Relaxed structures: R-3m SrZrN2(10-14) on F-43m LiAlSi(110)

3 cells of SrZrN2(10-14) on 3 of LiAlSi(110), with [20-2-1] along [1-1-2]; the film is strained by +2.3% and +1.2% in the plane and −0.6% along its normal. The learned potential PET-MAD placed the film on the substrate, for up to three pairs of terminations. DFT then relaxed up to 6 Å on each side of the interface, with the rest of the substrate held and the rest of the film rigid, and the same atoms of each slab alone.

The interface (33 Al, 33 Li, 60 N, 33 Si, 30 Sr and 30 Zr atoms), relaxed in r2SCAN+rVV10:
219
Lattice="4.1781 5.9088 0 -8.3562 5.9088 0 0 0 60.48" pbc="T T F"
Li 0.003 0.161 7.528
Li -4.176 6.07 7.528
Li 0.002 6.07 7.528
Si -6.266 4.47 7.779
Si -2.087 4.47 7.779
Si 2.091 4.47 7.779
Al -4.177 3.345 8.316
Al 0.001 3.345 8.316
Al -4.177 9.253 8.316
Si 0.004 1.431 9.915
Al -6.263 5.857 9.884
Al -2.085 5.857 9.884
Al 2.093 5.857 9.884
Si -4.174 7.339 9.915
Si 0.004 7.339 9.915
Li -2.088 2.922 9.982
Li -6.266 8.831 9.982
Li -2.088 8.831 9.982
Li 0.001 0.005 12.018
Al -4.176 2.965 12.007
Al 0.002 2.965 12.007
Si -6.265 4.444 12.033
Si -2.087 4.444 12.033
Si 2.091 4.444 12.033
Li -4.177 5.914 12.018
Li 0.001 5.914 12.018
Al -4.176 8.874 12.007
Si 0 1.477 14.093
Li -2.089 2.954 14.093
Li 2.089 2.954 14.093
Al -6.267 5.909 14.093
Al -2.089 5.909 14.093
Al 2.089 5.909 14.093
Si -4.178 7.386 14.093
Si 0 7.386 14.093
Li -2.089 8.863 14.093
Li 0 0 16.182
Al -4.178 2.954 16.182
Al 0 2.954 16.182
Si -6.267 4.432 16.182
Si -2.089 4.432 16.182
Si 2.089 4.432 16.182
Li -4.178 5.909 16.182
Li 0 5.909 16.182
Al -4.178 8.863 16.182
Si 0 1.477 18.271
Li -2.089 2.954 18.271
Li 2.089 2.954 18.271
Al -6.267 5.909 18.271
Al -2.089 5.909 18.271
Al 2.089 5.909 18.271
Si -4.178 7.386 18.271
Si 0 7.386 18.271
Li -2.089 8.863 18.271
Li 0 0 20.361
Al -4.178 2.954 20.361
Al 0 2.954 20.361
Si -6.267 4.432 20.361
Si -2.089 4.432 20.361
Si 2.089 4.432 20.361
Li -4.178 5.909 20.361
Li 0 5.909 20.361
Al -4.178 8.863 20.361
Si 0 1.477 22.45
Li -2.089 2.954 22.45
Li 2.089 2.954 22.45
Al -6.267 5.909 22.45
Al -2.089 5.909 22.45
Al 2.089 5.909 22.45
Si -4.178 7.386 22.45
Si 0 7.386 22.45
Li -2.089 8.863 22.45
Al -0.035 2.916 24.545
Si -6.25 4.435 24.476
Si 2.073 4.446 24.474
Li -4.152 5.909 24.52
Li -0.038 5.963 24.499
Al -4.157 8.872 24.529
Li -8.324 5.899 24.557
Al 0.011 8.834 24.604
Si -2.08 4.41 24.673
Al 2.149 5.99 26.44
Li -6.273 8.696 26.385
Al -6.278 5.832 26.545
Li -1.972 8.818 26.509
Si -4.181 7.337 26.617
Li 0.009 4.511 26.73
Si 0.017 1.475 26.789
Al -2.178 5.946 26.815
Si -0.003 7.293 26.756
Li -2.183 2.922 26.903
Al -4.158 9.43 27.906
Si 2.007 4.428 28.276
Si -6.212 4.443 28.556
Al 0.005 8.81 28.87
Al 0.122 3.054 28.968
Si -2.21 4.511 29.004
Li -5.46 6.929 28.988
Li 3.055 6.42 29.135
Sr -2.599 7.742 30.602
N -2.337 5.032 30.727
Sr 0.277 5.754 30.652
N 0.309 2.882 30.841
N 0.024 8.347 30.759
N -5.231 6.872 30.988
Sr -5.314 9.664 30.979
Zr -1.927 2.612 31.201
Zr -4.868 4.792 31.153
N 2.808 6.431 31.183
Zr -7.482 6.606 31.324
N -2.817 10.395 31.395
N -2.036 2.681 33.247
N -4.751 4.565 33.27
Sr -2.159 5.37 33.316
N -7.561 6.666 33.342
Sr 0.6 3.406 33.425
N 0.412 6.048 33.512
Zr 2.639 6.209 33.498
Sr -4.913 7.33 33.472
N -2.345 7.989 33.526
Zr -0.134 8.206 33.537
Zr -2.851 10.132 33.499
N -5.191 9.978 33.569
N 2.627 6.194 35.703
N -0.158 8.164 35.703
N -2.944 10.133 35.703
Sr -1.752 2.966 35.856
Sr -4.538 4.936 35.856
Zr 0.34 5.919 35.857
Sr -7.323 6.906 35.856
Zr -2.446 7.888 35.857
Zr -5.231 9.858 35.857
N 0.831 3.674 36.01
N -1.954 5.644 36.01
N -4.739 7.613 36.01
N 0.287 5.839 38.126
N -2.499 7.808 38.126
N -5.284 9.778 38.126
Zr 0.785 3.594 38.28
Zr -2.001 5.564 38.28
Sr 2.871 6.55 38.28
Zr -4.786 7.533 38.28
Sr 0.086 8.52 38.28
Sr -2.7 10.49 38.28
N -1.509 3.319 38.433
N -4.294 5.288 38.433
N -7.08 7.258 38.433
N 0.732 3.514 40.55
N -2.053 5.484 40.55
N -4.839 7.453 40.55
Zr -1.555 3.239 40.704
Zr -4.341 5.208 40.704
Sr 0.531 6.195 40.703
Zr -7.126 7.178 40.704
Sr -2.255 8.165 40.703
Sr -5.04 10.134 40.703
N -1.064 0.994 40.857
N -3.849 2.964 40.857
N -6.634 4.933 40.857
N -1.608 3.159 42.973
N -4.394 5.128 42.973
N -7.179 7.098 42.973
Zr -1.11 0.914 43.127
Zr -3.895 2.884 43.127
Sr 0.976 3.87 43.127
Zr -6.681 4.853 43.127
Sr -1.809 5.84 43.127
Sr -4.595 7.81 43.127
N 0.774 6.548 43.28
N -2.011 8.517 43.28
N -4.796 10.487 43.28
N -1.163 0.834 45.396
N -3.948 2.804 45.396
N -6.734 4.773 45.396
Sr -1.364 3.515 45.55
Sr -4.15 5.485 45.55
Zr 0.728 6.468 45.551
Sr -6.935 7.455 45.55
Zr -2.058 8.437 45.551
Zr -4.843 10.407 45.551
N 1.22 4.223 45.704
N -1.566 6.192 45.704
N -4.351 8.162 45.704
N 0.675 6.388 47.82
N -2.11 8.357 47.82
N -4.896 10.327 47.82
Sr -0.919 1.19 47.974
Sr -3.704 3.16 47.974
Zr 1.173 4.143 47.974
Sr -6.49 5.13 47.974
Zr -1.612 6.113 47.974
Zr -4.398 8.082 47.974
N -1.121 3.868 48.127
N -3.906 5.837 48.127
N -6.691 7.807 48.127
N 1.111 4.062 50.263
N -1.674 6.032 50.263
N -4.46 8.001 50.263
Zr -1.137 3.843 50.413
Zr -3.922 5.812 50.413
Sr 0.891 6.702 50.369
Zr -6.707 7.782 50.413
Sr -1.894 8.671 50.369
Sr -4.68 10.641 50.369
N -0.689 1.514 50.523
N -3.474 3.483 50.523
N -6.26 5.453 50.523
Zr -0.765 1.401 52.592
Zr -3.551 3.371 52.592
N -1.236 3.704 52.587
Zr -6.336 5.34 52.592
N -4.022 5.674 52.587
N -6.807 7.644 52.587
N 1.183 7.123 52.797
N -1.602 9.092 52.797
N -4.388 11.062 52.797
Sr 1.319 4.357 52.992
Sr -1.466 6.326 52.992
Sr -4.252 8.296 52.992

The strained slab of R-3m SrZrN2(10-14) alone (60 N, 30 Sr and 30 Zr atoms), relaxed in r2SCAN+rVV10:
120
Lattice="4.1781 5.9088 0 -8.3562 5.9088 0 0 0 35.84" pbc="T T F"
Sr 0.226 5.724 6.843
Sr -2.559 7.693 6.843
Sr -5.345 9.662 6.843
N 0.326 2.912 7.036
N -2.46 4.882 7.036
N -5.245 6.851 7.036
Zr -1.917 2.768 7.241
Zr -4.702 4.738 7.241
N 2.759 6.331 7.248
Zr -7.487 6.707 7.241
N -0.026 8.301 7.248
N -2.811 10.271 7.248
N -1.99 2.646 9.307
N -4.776 4.615 9.307
N -7.561 6.585 9.307
Zr 2.67 6.221 9.422
Zr -0.115 8.191 9.422
Zr -2.901 10.161 9.422
Sr 0.629 3.381 9.452
Sr -2.156 5.351 9.452
Sr -4.942 7.321 9.452
N 0.408 6.011 9.57
N -2.377 7.98 9.57
N -5.162 9.95 9.57
N 2.639 6.195 11.708
N -0.146 8.164 11.708
N -2.932 10.134 11.708
Sr -1.74 2.967 11.861
Sr -4.526 4.937 11.861
Zr 0.352 5.92 11.862
Sr -7.311 6.906 11.861
Zr -2.434 7.889 11.862
Zr -5.219 9.859 11.862
N 0.844 3.675 12.015
N -1.942 5.644 12.015
N -4.727 7.614 12.015
N 0.299 5.84 14.131
N -2.486 7.809 14.131
N -5.272 9.779 14.131
Zr 0.797 3.595 14.285
Zr -1.988 5.564 14.285
Sr 2.883 6.551 14.285
Zr -4.774 7.534 14.285
Sr 0.098 8.521 14.285
Sr -2.688 10.49 14.285
N -1.497 3.319 14.438
N -4.282 5.289 14.438
N -7.067 7.259 14.438
N 0.744 3.515 16.555
N -2.041 5.484 16.555
N -4.827 7.454 16.555
Zr -1.543 3.24 16.709
Zr -4.329 5.209 16.709
Sr 0.543 6.196 16.708
Zr -7.114 7.179 16.709
Sr -2.242 8.165 16.708
Sr -5.028 10.135 16.708
N -1.051 0.995 16.862
N -3.837 2.964 16.862
N -6.622 4.934 16.862
N -1.596 3.16 18.978
N -4.381 5.129 18.978
N -7.167 7.099 18.978
Zr -1.098 0.915 19.132
Zr -3.883 2.885 19.132
Sr 0.988 3.871 19.132
Zr -6.669 4.854 19.132
Sr -1.797 5.841 19.132
Sr -4.583 7.81 19.132
N 0.786 6.548 19.285
N -1.999 8.518 19.285
N -4.784 10.487 19.285
N -1.151 0.835 21.402
N -3.936 2.804 21.402
N -6.722 4.774 21.402
Sr -1.352 3.516 21.555
Sr -4.137 5.486 21.555
Zr 0.74 6.469 21.556
Sr -6.923 7.455 21.555
Zr -2.045 8.438 21.556
Zr -4.831 10.408 21.556
N 1.232 4.223 21.709
N -1.554 6.193 21.709
N -4.339 8.163 21.709
N 0.687 6.388 23.825
N -2.098 8.358 23.825
N -4.884 10.328 23.825
Sr -0.907 1.191 23.979
Sr -3.692 3.161 23.979
Zr 1.185 4.144 23.979
Sr -6.478 5.13 23.979
Zr -1.6 6.113 23.979
Zr -4.386 8.083 23.979
N -1.109 3.868 24.132
N -3.894 5.838 24.132
N -6.679 7.808 24.132
N 1.123 4.063 26.268
N -1.662 6.032 26.268
N -4.447 8.002 26.268
Zr -1.124 3.843 26.418
Zr -3.91 5.813 26.418
Sr 0.903 6.702 26.374
Zr -6.695 7.782 26.418
Sr -1.882 8.672 26.374
Sr -4.667 10.642 26.374
N -0.677 1.514 26.527
N -3.462 3.484 26.527
N -6.248 5.454 26.527
Zr -0.753 1.402 28.597
Zr -3.539 3.372 28.597
N -1.224 3.705 28.592
Zr -6.324 5.341 28.597
N -4.01 5.675 28.592
N -6.795 7.644 28.592
N 1.195 7.123 28.802
N -1.59 9.093 28.802
N -4.375 11.063 28.802
Sr 1.331 4.357 28.997
Sr -1.454 6.327 28.997
Sr -4.239 8.297 28.997
